Relaxed structures: NiCuIn4

Films of NiCuIn4 with (101) faces were cut to different thicknesses. Each has the bulk's composition, and bare surfaces. Indices refer to the conventional cell of the ordered crystal (P4/mmm). On the cubic axes of the simpler crystal in which Ni and Cu aren't told apart, (101) is of the type {111}. The in-plane lattice was held at the bulk's, and all atoms relaxed.

NiCuIn4 (P4/mmm), relaxed in PBEsol:
{"group": "P4/mmm", "cell": {"a": 4.364, "c": 6.209}, "sites": [["Cu", "1d", 0.5, 0.5, 0.5], ["In", "4i", 0, 0.5, 0.2437], ["Ni", "1a", 0, 0, 0]]}

The (101) surface of NiCuIn4 (P4/mmm), 3.6 Å film, relaxed in r2SCAN:
6
Lattice="7.6366 0 0 0 4.3894 0 0 0 14.8305" pbc="T T F"
In 3.902 2.195 6.628
In 7.6 0 6.769
Ni 5.111 0 7.415
Cu 1.293 2.195 7.415
In 2.622 0 8.062
In 6.32 2.195 8.203

The (101) surface of NiCuIn4 (P4/mmm), 3.6 Å film, relaxed in PBEsol:
6
Lattice="7.5891 0 0 0 4.3641 0 0 0 14.8305" pbc="T T F"
In 3.877 2.182 6.607
In 7.552 0 6.741
Ni 5.079 0 7.415
Cu 1.285 2.182 7.415
In 2.607 0 8.089
In 6.282 2.182 8.223

The (101) surface of NiCuIn4 (P4/mmm), 7.1 Å film, relaxed in r2SCAN:
12
Lattice="7.6366 0 0 0 4.3894 0 0 0 18.4009" pbc="T T F"
In 7.554 0 6.464
In 3.965 2.195 6.505
Cu 1.294 2.195 7.3
Ni 5.118 0 7.466
In 2.599 0 8.266
In 6.374 2.195 8.358
In 1.323 2.195 10.043
In 5.098 0 10.134
Ni 2.578 0 10.935
Cu 6.403 2.195 11.101
In 0.143 0 11.937
In 3.732 2.195 11.896

The (101) surface of NiCuIn4 (P4/mmm), 7.1 Å film, relaxed in PBEsol:
12
Lattice="7.5891 0 0 0 4.3641 0 0 0 18.4009" pbc="T T F"
In 7.507 0 6.479
In 3.938 2.182 6.52
Cu 1.287 2.182 7.299
Ni 5.086 0 7.472
In 2.579 0 8.273
In 6.336 2.182 8.367
In 1.313 2.182 10.034
In 5.069 0 10.128
Ni 2.563 0 10.929
Cu 6.362 2.182 11.102
In 0.141 0 11.922
In 3.711 2.182 11.881

The (101) surface of NiCuIn4 (P4/mmm), 10.7 Å film, relaxed in r2SCAN:
18
Lattice="7.6366 0 0 0 4.3894 0 0 0 21.9713" pbc="T T F"
In 7.585 0 6.619
In 3.918 2.195 6.621
Cu 1.304 2.195 7.392
Ni 5.116 0 7.492
In 2.599 0 8.266
In 6.381 2.195 8.284
In 5.086 0 10.108
In 1.35 2.195 10.098
Ni 2.585 0 10.986
Cu 6.404 2.195 10.986
In 0.085 0 11.863
In 3.821 2.195 11.873
In 2.572 0 13.706
In 6.427 2.195 13.687
Ni 0.055 0 14.48
Cu 3.867 2.195 14.579
In 1.253 2.195 15.35
In 5.222 0 15.353

The (101) surface of NiCuIn4 (P4/mmm), 10.7 Å film, relaxed in PBEsol:
18
Lattice="7.5891 0 0 0 4.3641 0 0 0 21.9713" pbc="T T F"
In 7.536 0 6.633
In 3.889 2.182 6.639
Cu 1.293 2.182 7.402
Ni 5.08 0 7.505
In 2.578 0 8.288
In 6.339 2.182 8.303
In 5.056 0 10.113
In 1.342 2.182 10.098
Ni 2.569 0 10.986
Cu 6.364 2.182 10.986
In 0.082 0 11.859
In 3.797 2.182 11.873
In 2.561 0 13.683
In 6.388 2.182 13.668
Ni 0.059 0 14.467
Cu 3.845 2.182 14.57
In 5.192 0 15.338
In 1.25 2.182 15.332

The (101) surface of NiCuIn4 (P4/mmm), 14.3 Å film, relaxed in r2SCAN:
24
Lattice="7.6366 0 0 0 4.3894 0 0 0 25.5418" pbc="T T F"
In 7.588 0 6.503
In 3.954 2.195 6.535
Cu 1.321 2.195 7.34
Ni 5.137 0 7.432
In 2.612 0 8.247
In 6.4 2.195 8.289
In 5.094 0 10.065
In 1.339 2.195 10.071
Ni 2.582 0 10.962
Cu 6.411 2.195 11.018
In 3.832 2.195 11.826
In 0.087 0 11.887
In 2.558 0 13.654
In 6.45 2.195 13.716
Cu 3.871 2.195 14.524
Ni 0.063 0 14.58
In 5.188 0 15.477
In 1.307 2.195 15.471
In 0.033 0 17.295
In 3.882 2.195 17.253
Ni 5.145 0 18.11
Cu 1.324 2.195 18.202
In 2.693 0 19.038
In 6.328 2.195 19.007

The (101) surface of NiCuIn4 (P4/mmm), 14.3 Å film, relaxed in PBEsol:
24
Lattice="7.5891 0 0 0 4.3641 0 0 0 25.5418" pbc="T T F"
In 7.543 0 6.533
In 3.926 2.182 6.561
Cu 1.313 2.182 7.359
Ni 5.104 0 7.459
In 2.595 0 8.28
In 6.359 2.182 8.32
In 5.063 0 10.083
In 1.33 2.182 10.081
Ni 2.565 0 10.976
Cu 6.37 2.182 11.028
In 3.808 2.182 11.833
In 0.085 0 11.891
In 2.543 0 13.651
In 6.41 2.182 13.709
Cu 3.848 2.182 14.514
Ni 0.064 0 14.566
In 5.154 0 15.459
In 1.299 2.182 15.461
In 3.859 2.182 17.222
In 0.034 0 17.261
Ni 5.114 0 18.082
Cu 1.315 2.182 18.183
In 2.675 0 19.009
In 6.292 2.182 18.98
